Relaxed structures: P63/mmc Ti2InN(0001) on P-3m1 La2O3(0001)

7 cells of Ti2InN(0001) on 4 of La2O3(0001), with [1-540] along [11-20]; the film is strained by −3.2% and −3.2% in the plane and +2.2% along its normal. The learned potential PET-MAD placed the film on the substrate, for up to three pairs of terminations. DFT then relaxed up to 6 Å on each side of the interface, with the rest of the substrate held and the rest of the film rigid, and the same atoms of each slab alone.

The interface (14 In, 24 La, 14 N, 36 O and 28 Ti atoms), relaxed in r2SCAN+rVV10:
116
Lattice="7.8482 0 0 -3.9241 6.7967 0 0 0 44.8" pbc="T T F"
O -0.001 2.262 7.178
O 3.923 2.262 7.178
O -1.963 5.66 7.178
O 1.961 5.66 7.178
La 1.959 1.127 7.806
La 5.883 1.127 7.806
La -0.003 4.525 7.806
La 3.921 4.525 7.806
O 0.003 0.007 9.341
O 3.927 0.007 9.341
O -1.959 3.405 9.341
O 1.965 3.405 9.341
La -0.003 2.263 10.835
La 3.921 2.263 10.835
La -1.965 5.662 10.835
La 1.959 5.662 10.835
O 1.964 1.134 11.508
O 5.888 1.134 11.508
O 0.002 4.532 11.508
O 3.926 4.532 11.508
O 0 2.266 13.274
O 3.924 2.266 13.274
O -1.962 5.664 13.274
O 1.962 5.664 13.274
La 1.962 1.133 13.933
La 5.886 1.133 13.933
La 0 4.531 13.933
La 3.924 4.531 13.933
O 0 0 15.423
O 3.924 0 15.423
O -1.962 3.398 15.423
O 1.962 3.398 15.423
La 0 2.266 16.914
La 3.924 2.266 16.914
La -1.962 5.664 16.914
La 1.962 5.664 16.914
O 1.962 1.133 17.572
O 5.886 1.133 17.572
O 0 4.531 17.572
O 3.924 4.531 17.572
O 3.92 2.28 19.35
O 1.977 5.659 19.349
O 0 2.265 19.372
O -1.973 5.652 19.351
La 1.97 1.119 20.011
La 5.871 1.131 20.01
La 0.007 4.544 20.01
La 3.923 4.531 20.038
O 3.925 0 21.561
O 0.065 0.067 21.59
O 5.912 3.306 21.593
O 1.871 3.422 21.59
La 0.002 2.264 22.866
La 3.897 2.278 22.984
La -1.957 5.624 22.982
La 1.986 5.681 22.984
O 3.92 4.533 23.562
O 6.578 0.965 24.448
O 1.766 1.817 24.45
O -0.475 4.024 24.445
Ti 3.929 4.532 25.652
Ti 0.589 0.656 25.781
Ti 6.165 2.569 25.779
Ti 1.107 3.578 25.781
Ti 3.288 1.598 25.862
Ti -1.056 5.447 25.861
Ti 1.706 6.556 25.862
N 0.004 2.268 26.938
N 2.817 3.255 26.939
N -2.255 4.21 26.938
N 3.377 6.135 26.937
N 2.233 0.301 26.992
N 5.036 1.323 26.991
N 0.596 5.18 26.991
Ti 3.93 0.001 28.135
Ti 6.737 0.976 28.121
Ti 1.681 1.945 28.121
Ti 4.495 2.933 28.086
Ti -0.553 3.882 28.122
Ti 2.262 4.845 28.087
Ti -2.815 5.823 28.087
In 0.567 0.651 30.529
In 3.37 1.622 30.529
In 6.173 2.593 30.529
In 1.128 3.564 30.529
In 3.931 4.535 30.529
In -1.114 5.506 30.529
In 1.689 6.477 30.529
Ti 6.731 0.969 32.907
Ti 1.686 1.94 32.907
Ti 4.489 2.911 32.907
Ti -0.556 3.882 32.907
Ti 2.247 4.853 32.907
Ti -2.799 5.824 32.907
Ti 0.004 6.795 32.907
N 2.247 0.321 34.068
N 5.05 1.292 34.068
N 0.005 2.263 34.068
N 2.808 3.234 34.068
N -2.237 4.205 34.068
N 0.566 5.176 34.068
N 3.369 6.146 34.068
Ti 0.567 0.642 35.213
Ti 3.37 1.613 35.213
Ti 6.173 2.584 35.213
Ti 1.128 3.555 35.213
Ti 3.931 4.526 35.213
Ti -1.114 5.497 35.213
Ti 1.688 6.468 35.213
In 6.737 0.954 37.69
In 1.692 1.925 37.69
In 4.495 2.896 37.69
In -0.551 3.867 37.69
In 2.252 4.838 37.69
In -2.793 5.809 37.69
In 0.01 6.78 37.69

The strained slab of P63/mmc Ti2InN(0001) alone (14 In, 14 N and 28 Ti atoms), relaxed in r2SCAN+rVV10:
56
Lattice="7.8482 0 0 -3.9241 6.7967 0 0 0 25.6" pbc="T T F"
Ti 0.566 0.656 6.857
Ti 3.369 1.627 6.857
Ti 6.172 2.598 6.857
Ti 1.127 3.569 6.857
Ti 3.93 4.54 6.857
Ti -1.115 5.511 6.857
Ti 1.687 6.482 6.857
N 2.248 0.333 7.999
N 5.05 1.304 7.998
N 0.005 2.275 7.999
N 2.808 3.246 7.999
N -2.237 4.217 7.999
N 0.566 5.188 7.998
N 3.369 6.159 7.999
Ti 3.929 0.009 9.145
Ti 6.732 0.98 9.145
Ti 1.687 1.951 9.145
Ti 4.489 2.922 9.145
Ti -0.556 3.893 9.145
Ti 2.247 4.864 9.145
Ti -2.798 5.835 9.145
In 0.567 0.66 11.563
In 3.37 1.631 11.563
In 6.173 2.602 11.563
In 1.128 3.573 11.563
In 3.931 4.544 11.563
In -1.114 5.515 11.563
In 1.689 6.486 11.563
Ti 3.929 0.007 13.941
Ti 6.731 0.978 13.941
Ti 1.686 1.949 13.941
Ti 4.489 2.92 13.941
Ti -0.556 3.891 13.941
Ti 2.247 4.862 13.941
Ti -2.799 5.833 13.941
N 2.247 0.33 15.102
N 5.05 1.301 15.102
N 0.005 2.272 15.102
N 2.808 3.242 15.102
N -2.237 4.213 15.102
N 0.566 5.184 15.102
N 3.369 6.155 15.102
Ti 0.567 0.651 16.247
Ti 3.37 1.622 16.247
Ti 6.173 2.593 16.247
Ti 1.128 3.564 16.247
Ti 3.931 4.535 16.247
Ti -1.115 5.506 16.247
Ti 1.688 6.477 16.247
In 6.737 0.963 18.724
In 1.691 1.934 18.724
In 4.494 2.905 18.724
In -0.551 3.876 18.724
In 2.252 4.847 18.724
In -2.793 5.818 18.724
In 0.01 6.789 18.724
